Relaxed point defects in Mn7Al5Ni8 (I4/mmm)

Each is one defect in a periodic cell, named by the atoms that it adds and removes. Nearby atoms may have rearranged, and its site needn't be the most stable one. Unless it was free, the lattice is the bulk crystal's, which may come from another functional.

One Mn vacancy (Al25Mn34Ni40, net moment 85.2 μB), relaxed in r2SCAN:
99
Lattice="7.8827 3.9414 0 3.9414 -7.8827 0 1.9707 1.9707 -15.9378" pbc="T T T"
Al 7.883 -0.002 -15.934
Mn 5.913 1.971 -15.934
Ni 5.913 -3.942 -14.382
Ni 9.852 -3.939 -14.387
Ni 3.942 -1.97 -14.394
Ni 7.884 -1.974 -14.387
Ni 11.824 -1.968 -14.395
Ni 5.91 -0.001 -14.389
Ni 9.854 0 -14.387
Ni 3.94 1.971 -14.394
Ni 7.884 1.971 -14.385
Ni 9.856 3.944 -14.391
Al 5.912 -5.908 -12.853
Mn 7.88 -3.943 -12.852
Al 5.911 -1.975 -12.853
Mn 3.941 0.001 -12.853
Mn 7.882 -0.006 -12.857
Mn 11.827 0.001 -12.853
Al 5.905 1.968 -12.851
Al 9.86 1.974 -12.85
Mn 7.884 3.949 -12.859
Al 9.854 -1.97 -12.846
Ni 5.912 -3.941 -11.289
Ni 9.846 -3.942 -11.317
Ni 3.95 -1.972 -11.302
Ni 7.877 -1.975 -11.301
Ni 11.83 -1.965 -11.302
Ni 5.915 -0.009 -11.314
Ni 9.862 0.002 -11.316
Ni 3.933 1.973 -11.301
Ni 7.883 1.972 -11.328
Ni 9.85 3.952 -11.312
Al 3.953 -3.935 -9.782
Al 7.871 -3.947 -9.782
Al 3.942 0 -9.828
Al 7.893 0.013 -9.826
Al 7.872 3.93 -9.826
Mn 5.906 -5.887 -9.687
Mn 5.918 -1.994 -9.689
Mn 9.854 -1.97 -9.741
Mn 5.916 1.962 -9.743
Mn 9.85 1.982 -9.744
Mn 9.86 -3.979 -7.973
Mn 7.92 -1.953 -7.973
Mn 11.786 -1.988 -7.969
Mn 3.923 -1.933 -7.966
Mn 1.934 -0.006 -7.965
Mn 5.95 0.006 -7.963
Mn 9.848 0.037 -7.973
Mn 3.958 1.933 -7.966
Mn 7.882 1.971 -7.969
Al 5.905 -5.901 -6.154
Mn 3.965 -3.937 -6.247
Mn 7.859 -3.947 -6.249
Al 5.919 -1.983 -6.156
Mn 3.94 -0.001 -6.196
Mn 7.894 0.003 -6.194
Mn 7.873 3.936 -6.192
Al 9.853 -1.971 -6.108
Al 5.925 1.961 -6.111
Al 9.841 1.98 -6.11
Ni 3.944 -5.904 -4.633
Ni 5.912 -3.941 -4.648
Ni 9.842 -3.946 -4.623
Ni 3.947 -1.977 -4.636
Ni 7.88 -1.979 -4.633
Ni 1.969 0.008 -4.619
Ni 5.913 -0.009 -4.623
Ni 9.863 0.003 -4.622
Ni 3.937 1.977 -4.637
Ni 7.883 1.97 -4.608
Mn 5.913 -5.909 -3.084
Al 3.946 -3.94 -3.084
Al 7.878 -3.942 -3.083
Mn 1.979 -1.972 -3.078
Mn 5.912 -1.973 -3.083
Mn 9.852 -1.972 -3.085
Al 3.943 0 -3.091
Al 7.884 -0.006 -3.086
Mn 5.904 1.97 -3.078
Al 7.88 3.946 -3.086
Ni 3.942 -5.911 -1.551
Ni 5.912 -3.941 -1.555
Ni 7.882 1.97 -1.553
Ni 9.851 -3.939 -1.547
Ni 3.945 -1.969 -1.541
Ni 7.882 -1.971 -1.544
Ni 1.973 0.002 -1.55
Ni 5.91 -0.001 -1.547
Ni 9.854 -0.003 -1.547
Ni 3.939 1.969 -1.541
Mn 3.942 -7.881 -0.004
Al 5.909 -5.91 0.001
Mn 3.944 -3.944 0.001
Mn 7.88 -3.941 0.001
Al 1.97 -1.971 -0.002
Al 9.856 -1.97 0.001
Mn 7.882 0.001 0.001
Al 5.913 1.971 0.001
